Relaxed structures from a DFT study of SiBr4 adsorbed on bare NiSi(010), in the setting Pnma, whose b is the shortest axis

They can include metastable forms and reference structures, such as a clean host or a free molecule. Learned potentials proposed many of the starting structures, and made any amorphous part.

A slab (Br4Ni40Si41), relaxed in r2SCAN+rVV10 with the first 32 atoms held:
85
Lattice="10.1792 0 0 0 11.0949 0 0 0 28" pbc="T T F"
Si 4.181 0.468 5
Si 9.271 0.468 5
Si 1.636 2.305 5
Si 6.726 2.305 5
Ni 5.048 3.819 5
Ni 10.138 3.819 5
Ni 2.503 4.502 5
Ni 7.593 4.502 5
Si 4.181 6.016 5
Si 9.271 6.016 5
Si 1.636 7.853 5
Si 6.726 7.853 5
Ni 5.048 9.367 5
Ni 10.138 9.367 5
Ni 2.503 10.049 5
Ni 7.593 10.049 5
Ni 2.586 1.046 6.674
Ni 7.676 1.046 6.674
Ni 0.041 1.728 6.674
Ni 5.131 1.728 6.674
Si 3.453 3.242 6.674
Si 8.543 3.242 6.674
Si 0.908 5.079 6.674
Si 5.998 5.079 6.674
Ni 2.586 6.593 6.674
Ni 7.676 6.593 6.674
Ni 0.041 7.276 6.674
Ni 5.131 7.276 6.674
Si 3.453 8.79 6.674
Si 8.543 8.79 6.674
Si 0.908 10.627 6.674
Si 5.998 10.627 6.674
Si 4.18 5.857 8.201
Si 9.275 5.851 8.196
Si 1.629 8.015 8.206
Si 6.722 8.015 8.199
Ni 7.559 4.409 8.34
Si 4.177 0.568 8.424
Si 9.248 0.566 8.405
Si 1.629 2.213 8.416
Si 6.708 2.215 8.411
Ni 5.025 3.729 8.371
Ni 10.121 3.727 8.376
Ni 2.474 4.409 8.355
Ni 5.022 9.465 8.367
Ni 10.097 9.473 8.397
Ni 2.491 10.144 8.361
Ni 7.571 10.14 8.378
Ni 2.586 6.613 9.645
Ni 7.67 6.598 9.619
Ni 0.025 7.258 9.643
Ni 5.129 7.25 9.645
Si 5.977 5.141 9.923
Si 0.887 5.159 9.921
Si 3.427 8.712 9.917
Si 8.466 8.702 9.966
Ni 2.557 1.108 10.234
Ni 7.625 1.122 10.225
Ni 5.095 1.668 10.25
Ni 10.176 1.689 10.202
Si 3.494 3.324 10.177
Si 8.563 3.336 10.167
Si 6.077 10.521 10.205
Si 1.002 10.551 10.177
Ni 2.466 4.942 11.535
Ni 7.556 4.955 11.547
Ni 5.009 8.919 11.524
Ni 10.116 8.941 11.495
Si 9.195 11.067 11.464
Si 4.137 0.012 11.621
Si 1.59 2.758 11.627
Ni 4.977 4.186 11.623
Ni 10.066 4.175 11.604
Si 4.267 6.409 11.608
Si 9.379 6.397 11.603
Si 1.728 7.444 11.607
Si 6.778 7.376 11.573
Ni 2.448 9.662 11.639
Si 6.681 2.761 11.656
Ni 7.514 9.611 11.772
Br 6.841 10.167 14.188
Br 9.696 1.259 14.354
Br 10.072 8.864 15.139
Si 8.743 10.592 15.294
Br 8.249 11.029 17.383

A slab (Br4Ni40Si41), relaxed in r2SCAN+rVV10 with the first 32 atoms held:
85
Lattice="10.1792 0 0 0 11.0949 0 0 0 28" pbc="T T F"
Si 4.181 0.468 5
Si 9.271 0.468 5
Si 1.636 2.305 5
Si 6.726 2.305 5
Ni 5.048 3.819 5
Ni 10.138 3.819 5
Ni 2.503 4.502 5
Ni 7.593 4.502 5
Si 4.181 6.016 5
Si 9.271 6.016 5
Si 1.636 7.853 5
Si 6.726 7.853 5
Ni 5.048 9.367 5
Ni 10.138 9.367 5
Ni 2.503 10.049 5
Ni 7.593 10.049 5
Ni 2.586 1.046 6.674
Ni 7.676 1.046 6.674
Ni 0.041 1.728 6.674
Ni 5.131 1.728 6.674
Si 3.453 3.242 6.674
Si 8.543 3.242 6.674
Si 0.908 5.079 6.674
Si 5.998 5.079 6.674
Ni 2.586 6.593 6.674
Ni 7.676 6.593 6.674
Ni 0.041 7.276 6.674
Ni 5.131 7.276 6.674
Si 3.453 8.79 6.674
Si 8.543 8.79 6.674
Si 0.908 10.627 6.674
Si 5.998 10.627 6.674
Si 4.179 5.847 8.197
Si 9.264 5.858 8.206
Si 1.63 8.013 8.197
Si 6.734 8.017 8.198
Si 4.164 0.561 8.412
Si 9.261 0.564 8.417
Si 1.627 2.208 8.418
Si 6.708 2.207 8.413
Ni 5.029 3.725 8.377
Ni 10.123 3.727 8.363
Ni 2.475 4.399 8.371
Ni 7.555 4.4 8.384
Ni 5.018 9.463 8.354
Ni 10.104 9.46 8.35
Ni 2.48 10.141 8.38
Ni 7.577 10.143 8.369
Ni 2.582 6.611 9.633
Ni 7.662 6.612 9.649
Ni 0.037 7.259 9.649
Ni 5.13 7.261 9.615
Si 0.875 5.16 9.916
Si 3.428 8.708 9.914
Si 8.52 8.717 9.926
Si 5.933 5.157 9.963
Ni 2.539 1.101 10.236
Ni 7.637 1.095 10.225
Ni 0.003 1.665 10.24
Ni 5.085 1.662 10.224
Si 3.541 3.35 10.21
Si 8.623 3.321 10.167
Si 0.924 10.546 10.174
Si 6.055 10.531 10.171
Si 6.67 2.792 11.519
Ni 7.575 4.928 11.501
Ni 2.46 4.954 11.518
Ni 5.016 8.91 11.524
Ni 10.097 8.927 11.545
Si 1.587 2.771 11.593
Ni 10.074 4.205 11.634
Si 9.361 6.425 11.617
Si 4.235 6.482 11.567
Si 1.712 7.444 11.602
Si 6.836 7.461 11.616
Ni 2.419 9.67 11.604
Ni 7.53 9.682 11.628
Si 4.123 11.081 11.57
Si 9.227 0.023 11.668
Ni 4.978 4.248 11.765
Br 6.389 0.994 14.448
Br 4.61 4.128 14.37
Br 2.814 1.067 14.904
Si 4.7 2.112 15.313
Br 4.98 2.362 17.471

A slab (Br4Ni40Si41), relaxed in r2SCAN+rVV10 with the first 32 atoms held:
85
Lattice="10.1792 0 0 0 11.0949 0 0 0 28" pbc="T T F"
Si 4.181 0.468 5
Si 9.271 0.468 5
Si 1.636 2.305 5
Si 6.726 2.305 5
Ni 5.048 3.819 5
Ni 10.138 3.819 5
Ni 2.503 4.502 5
Ni 7.593 4.502 5
Si 4.181 6.016 5
Si 9.271 6.016 5
Si 1.636 7.853 5
Si 6.726 7.853 5
Ni 5.048 9.367 5
Ni 10.138 9.367 5
Ni 2.503 10.049 5
Ni 7.593 10.049 5
Ni 2.586 1.046 6.674
Ni 7.676 1.046 6.674
Ni 0.041 1.728 6.674
Ni 5.131 1.728 6.674
Si 3.453 3.242 6.674
Si 8.543 3.242 6.674
Si 0.908 5.079 6.674
Si 5.998 5.079 6.674
Ni 2.586 6.593 6.674
Ni 7.676 6.593 6.674
Ni 0.041 7.276 6.674
Ni 5.131 7.276 6.674
Si 3.453 8.79 6.674
Si 8.543 8.79 6.674
Si 0.908 10.627 6.674
Si 5.998 10.627 6.674
Si 4.163 5.822 8.179
Si 9.27 5.826 8.182
Si 1.634 8.036 8.176
Si 6.721 8.044 8.181
Si 4.163 0.568 8.404
Si 9.264 0.577 8.429
Si 1.627 2.184 8.433
Si 6.726 2.204 8.413
Ni 5.03 3.714 8.373
Ni 10.123 3.711 8.358
Ni 2.454 4.374 8.395
Ni 7.563 4.386 8.383
Ni 5.009 9.485 8.38
Ni 10.103 9.474 8.353
Ni 2.483 10.155 8.38
Ni 7.573 10.161 8.382
Ni 2.557 6.605 9.586
Ni 7.671 6.619 9.586
Ni 0.034 7.255 9.579
Ni 5.118 7.253 9.572
Si 5.959 5.18 9.897
Si 3.41 8.689 9.906
Si 8.516 8.709 9.9
Si 0.835 5.137 9.955
Ni 7.646 1.11 10.245
Ni 5.1 1.689 10.176
Si 3.471 3.297 10.203
Si 8.702 3.364 10.218
Si 0.975 10.538 10.181
Si 6.015 10.572 10.203
Ni 2.575 1.085 10.264
Ni 0.03 1.652 10.255
Si 6.68 2.816 11.502
Ni 2.472 4.96 11.488
Ni 7.563 4.98 11.478
Ni 5 8.892 11.48
Ni 10.118 8.903 11.49
Ni 4.971 4.223 11.6
Si 4.254 6.453 11.561
Si 9.334 6.502 11.554
Si 1.733 7.411 11.584
Si 6.802 7.438 11.561
Ni 2.444 9.646 11.625
Ni 7.524 9.666 11.601
Si 9.225 11.093 11.591
Si 4.152 0.037 11.706
Si 1.599 2.723 11.684
Ni 10.073 4.291 11.785
Br 4.765 0.735 13.781
Si 1.433 2.386 13.984
Br 9.595 3.514 14.142
Br 1.033 0.325 14.735
Br 2.77 3.476 15.367

A slab (Br4Ni40Si41), relaxed in rev-vdW-DF2 with the first 32 atoms held:
85
Lattice="10.2708 0 0 0 11.1947 0 0 0 28.252" pbc="T T F"
Si 4.219 0.472 5.045
Si 9.354 0.472 5.045
Si 1.651 2.326 5.045
Si 6.787 2.326 5.045
Ni 5.093 3.853 5.045
Ni 10.229 3.853 5.045
Ni 2.526 4.543 5.045
Ni 7.661 4.543 5.045
Si 4.219 6.07 5.045
Si 9.354 6.07 5.045
Si 1.651 7.924 5.045
Si 6.787 7.924 5.045
Ni 5.093 9.451 5.045
Ni 10.229 9.451 5.045
Ni 2.526 10.139 5.045
Ni 7.661 10.139 5.045
Ni 2.609 1.055 6.734
Ni 7.745 1.055 6.734
Ni 0.041 1.744 6.734
Ni 5.177 1.744 6.734
Si 3.484 3.271 6.734
Si 8.62 3.271 6.734
Si 0.916 5.125 6.734
Si 6.052 5.125 6.734
Ni 2.609 6.652 6.734
Ni 7.745 6.652 6.734
Ni 0.041 7.341 6.734
Ni 5.177 7.341 6.734
Si 3.484 8.869 6.734
Si 8.62 8.869 6.734
Si 0.916 10.723 6.734
Si 6.052 10.723 6.734
Si 4.207 5.933 8.29
Si 9.35 5.926 8.284
Si 1.633 8.065 8.295
Si 6.771 8.066 8.286
Ni 5.068 3.775 8.437
Ni 10.209 3.773 8.442
Ni 2.497 4.456 8.424
Ni 7.629 4.454 8.41
Ni 5.067 9.544 8.433
Ni 2.511 10.223 8.426
Ni 7.637 10.219 8.444
Si 4.199 0.568 8.491
Si 9.317 0.565 8.473
Si 1.629 2.238 8.484
Si 6.753 2.238 8.481
Ni 10.188 9.551 8.464
Ni 7.738 6.662 9.739
Ni 2.608 6.679 9.775
Ni 0.025 7.319 9.774
Ni 5.174 7.311 9.773
Si 0.909 5.193 10.007
Si 6.043 5.175 10.007
Si 3.471 8.805 10.004
Si 8.557 8.791 10.048
Si 3.522 3.346 10.248
Si 8.636 3.363 10.24
Si 1.006 10.655 10.243
Ni 2.581 1.112 10.302
Ni 7.692 1.126 10.298
Ni 5.141 1.689 10.318
Ni 10.267 1.711 10.269
Si 6.122 10.626 10.271
Si 9.286 0.021 11.581
Ni 2.49 4.934 11.64
Ni 5.057 9.049 11.631
Ni 10.208 9.076 11.597
Si 4.178 0.06 11.74
Si 1.607 2.734 11.74
Ni 5.03 4.184 11.708
Ni 10.166 4.168 11.689
Ni 7.623 4.963 11.655
Si 4.308 6.408 11.732
Si 9.475 6.392 11.73
Si 6.845 7.493 11.697
Si 1.746 7.573 11.733
Ni 2.478 9.796 11.723
Si 6.743 2.746 11.768
Ni 7.587 9.744 11.845
Br 6.853 10.347 14.26
Br 9.767 1.319 14.395
Br 10.086 9.007 15.28
Si 8.767 10.772 15.394
Br 8.274 0.085 17.488

A slab (Br4Ni40Si41), relaxed in vdW-DF2 with the first 32 atoms held:
85
Lattice="10.5823 0 0 0 11.5342 0 0 0 29.1088" pbc="T T F"
Si 4.347 0.486 5.198
Si 9.638 0.486 5.198
Si 1.701 2.396 5.198
Si 6.992 2.396 5.198
Ni 5.248 3.97 5.198
Ni 10.54 3.97 5.198
Ni 2.602 4.68 5.198
Ni 7.894 4.68 5.198
Si 4.347 6.254 5.198
Si 9.638 6.254 5.198
Si 1.701 8.164 5.198
Si 6.992 8.164 5.198
Ni 5.248 9.738 5.198
Ni 10.54 9.738 5.198
Ni 2.602 10.447 5.198
Ni 7.894 10.447 5.198
Ni 2.688 1.087 6.938
Ni 7.98 1.087 6.938
Ni 0.043 1.796 6.938
Ni 5.334 1.796 6.938
Si 3.59 3.37 6.938
Si 8.881 3.37 6.938
Si 0.944 5.28 6.938
Si 6.236 5.28 6.938
Ni 2.688 6.854 6.938
Ni 7.98 6.854 6.938
Ni 0.043 7.564 6.938
Ni 5.334 7.564 6.938
Si 3.59 9.138 6.938
Si 8.881 9.138 6.938
Si 0.944 11.048 6.938
Si 6.236 11.048 6.938
Si 4.311 0.469 8.647
Si 9.597 0.467 8.647
Si 1.668 2.418 8.646
Si 6.953 2.418 8.647
Si 4.311 6.229 8.642
Si 9.603 6.231 8.646
Si 1.662 8.187 8.643
Si 6.955 8.185 8.646
Ni 5.249 4 8.665
Ni 10.543 3.999 8.664
Ni 2.605 4.65 8.664
Ni 7.896 4.649 8.663
Ni 5.25 9.768 8.662
Ni 10.541 9.77 8.669
Ni 2.605 10.42 8.66
Ni 7.896 10.417 8.67
Ni 2.659 1.141 10.384
Ni 7.935 1.144 10.387
Ni 0.011 1.749 10.371
Ni 5.297 1.745 10.387
Si 3.61 3.332 10.403
Si 8.905 3.336 10.401
Si 0.966 5.322 10.397
Si 6.257 5.32 10.397
Ni 2.655 6.906 10.365
Ni 7.945 6.899 10.37
Ni 0.01 7.51 10.381
Ni 5.297 7.51 10.369
Si 3.611 9.096 10.392
Si 8.899 9.083 10.398
Si 0.983 11.086 10.399
Si 6.245 11.09 10.399
Ni 5.221 4.005 11.933
Ni 10.521 3.998 11.93
Ni 2.581 4.664 11.93
Ni 7.874 4.663 11.932
Ni 5.22 9.757 11.927
Ni 10.523 9.752 11.918
Ni 2.585 10.414 11.935
Ni 7.861 10.412 11.917
Si 9.615 0.351 11.998
Si 4.326 0.369 12.086
Si 1.69 2.521 12.072
Si 6.969 2.53 12.068
Si 4.33 6.147 12.068
Si 9.628 6.138 12.08
Si 1.698 8.268 12.068
Si 6.966 8.263 12.063
Br 7.047 11.227 15.409
Br 9.966 8.998 15.539
Br 10.428 1.111 15.695
Si 9.095 10.93 16.308
Br 8.94 10.855 18.548

A slab (Br4Ni40Si41), relaxed in rev-vdW-DF2 with the first 32 atoms held:
85
Lattice="10.2708 0 0 0 11.1947 0 0 0 28.252" pbc="T T F"
Si 4.219 0.472 5.045
Si 9.354 0.472 5.045
Si 1.651 2.326 5.045
Si 6.787 2.326 5.045
Ni 5.093 3.853 5.045
Ni 10.229 3.853 5.045
Ni 2.526 4.543 5.045
Ni 7.661 4.543 5.045
Si 4.219 6.07 5.045
Si 9.354 6.07 5.045
Si 1.651 7.924 5.045
Si 6.787 7.924 5.045
Ni 5.093 9.451 5.045
Ni 10.229 9.451 5.045
Ni 2.526 10.139 5.045
Ni 7.661 10.139 5.045
Ni 2.609 1.055 6.734
Ni 7.745 1.055 6.734
Ni 0.041 1.744 6.734
Ni 5.177 1.744 6.734
Si 3.484 3.271 6.734
Si 8.62 3.271 6.734
Si 0.916 5.125 6.734
Si 6.052 5.125 6.734
Ni 2.609 6.652 6.734
Ni 7.745 6.652 6.734
Ni 0.041 7.341 6.734
Ni 5.177 7.341 6.734
Si 3.484 8.869 6.734
Si 8.62 8.869 6.734
Si 0.916 10.723 6.734
Si 6.052 10.723 6.734
Si 4.19 5.889 8.263
Si 9.341 5.894 8.262
Si 1.639 8.093 8.258
Si 6.772 8.101 8.263
Ni 5.074 3.755 8.438
Ni 10.21 3.752 8.427
Ni 7.631 4.428 8.449
Ni 10.194 9.559 8.42
Si 4.184 0.572 8.473
Si 9.332 0.584 8.503
Si 1.625 2.204 8.504
Si 6.775 2.224 8.486
Ni 2.476 4.413 8.466
Ni 5.055 9.569 8.451
Ni 2.501 10.239 8.451
Ni 7.638 10.245 8.45
Ni 2.578 6.669 9.697
Ni 7.738 6.685 9.698
Ni 0.031 7.316 9.683
Ni 5.165 7.311 9.684
Si 0.855 5.177 10.035
Si 6.027 5.215 9.977
Si 3.453 8.774 9.986
Si 8.606 8.8 9.98
Ni 5.145 1.706 10.247
Ni 2.593 1.093 10.342
Ni 7.713 1.117 10.33
Ni 0.025 1.67 10.34
Si 3.511 3.327 10.283
Si 8.76 3.386 10.292
Si 0.975 10.632 10.262
Si 6.074 10.665 10.286
Si 6.736 2.803 11.642
Ni 2.496 4.984 11.595
Ni 7.628 5 11.587
Ni 5.047 8.986 11.591
Ni 10.208 8.994 11.602
Si 9.31 0.025 11.721
Ni 5.025 4.241 11.692
Si 4.306 6.476 11.688
Si 9.43 6.522 11.671
Si 1.765 7.513 11.711
Si 6.88 7.542 11.687
Ni 2.471 9.753 11.712
Ni 7.602 9.774 11.693
Si 4.185 0.055 11.794
Si 1.613 2.732 11.774
Ni 10.165 4.298 11.864
Br 4.823 0.788 13.874
Si 1.435 2.356 14.088
Br 9.646 3.466 14.213
Br 1.038 0.264 14.821
Br 2.728 3.462 15.529

A slab (Br4Ni40Si41), relaxed in vdW-DF2 with the first 32 atoms held:
85
Lattice="10.5823 0 0 0 11.5342 0 0 0 29.1088" pbc="T T F"
Si 4.347 0.486 5.198
Si 9.638 0.486 5.198
Si 1.701 2.396 5.198
Si 6.992 2.396 5.198
Ni 5.248 3.97 5.198
Ni 10.54 3.97 5.198
Ni 2.602 4.68 5.198
Ni 7.894 4.68 5.198
Si 4.347 6.254 5.198
Si 9.638 6.254 5.198
Si 1.701 8.164 5.198
Si 6.992 8.164 5.198
Ni 5.248 9.738 5.198
Ni 10.54 9.738 5.198
Ni 2.602 10.447 5.198
Ni 7.894 10.447 5.198
Ni 2.688 1.087 6.938
Ni 7.98 1.087 6.938
Ni 0.043 1.796 6.938
Ni 5.334 1.796 6.938
Si 3.59 3.37 6.938
Si 8.881 3.37 6.938
Si 0.944 5.28 6.938
Si 6.236 5.28 6.938
Ni 2.688 6.854 6.938
Ni 7.98 6.854 6.938
Ni 0.043 7.564 6.938
Ni 5.334 7.564 6.938
Si 3.59 9.138 6.938
Si 8.881 9.138 6.938
Si 0.944 11.048 6.938
Si 6.236 11.048 6.938
Ni 5.253 3.97 8.646
Ni 10.549 3.965 8.648
Si 4.3 6.189 8.612
Si 9.612 6.191 8.604
Si 1.67 8.214 8.609
Si 6.956 8.235 8.602
Si 4.298 0.492 8.656
Si 9.622 0.505 8.685
Si 1.672 2.364 8.697
Si 6.972 2.398 8.652
Ni 2.592 4.605 8.708
Ni 7.898 4.627 8.673
Ni 5.245 9.802 8.695
Ni 10.544 9.79 8.651
Ni 2.605 10.444 8.672
Ni 7.904 10.457 8.653
Si 6.237 5.357 10.324
Ni 2.631 6.879 10.29
Ni 7.948 6.912 10.253
Ni 0.008 7.524 10.257
Ni 5.3 7.508 10.273
Si 3.569 9.042 10.34
Si 8.897 9.088 10.33
Ni 7.972 1.16 10.44
Ni 5.315 1.748 10.392
Si 3.617 3.309 10.439
Si 8.998 3.373 10.44
Si 0.89 5.326 10.379
Si 0.984 11.067 10.425
Si 6.28 11.11 10.442
Ni 2.676 1.143 10.548
Ni 0.042 1.729 10.513
Ni 2.56 4.732 11.835
Ni 7.88 4.78 11.845
Ni 5.231 9.642 11.804
Si 6.972 2.655 11.948
Ni 5.216 4.092 11.892
Ni 10.524 9.667 11.888
Ni 2.573 10.317 11.917
Ni 7.88 10.34 11.914
Si 4.309 6.228 12.028
Si 7.005 8.188 12.03
Si 4.348 0.248 12.081
Si 9.606 0.273 12.066
Si 1.652 2.597 12.141
Ni 10.473 4.163 12.072
Si 9.595 6.341 12.06
Si 1.702 8.173 12.079
Br 4.998 0.972 14.229
Si 1.422 2.257 14.517
Br 9.845 3.215 14.703
Br 1.279 0.169 15.436
Br 2.703 3.597 15.842
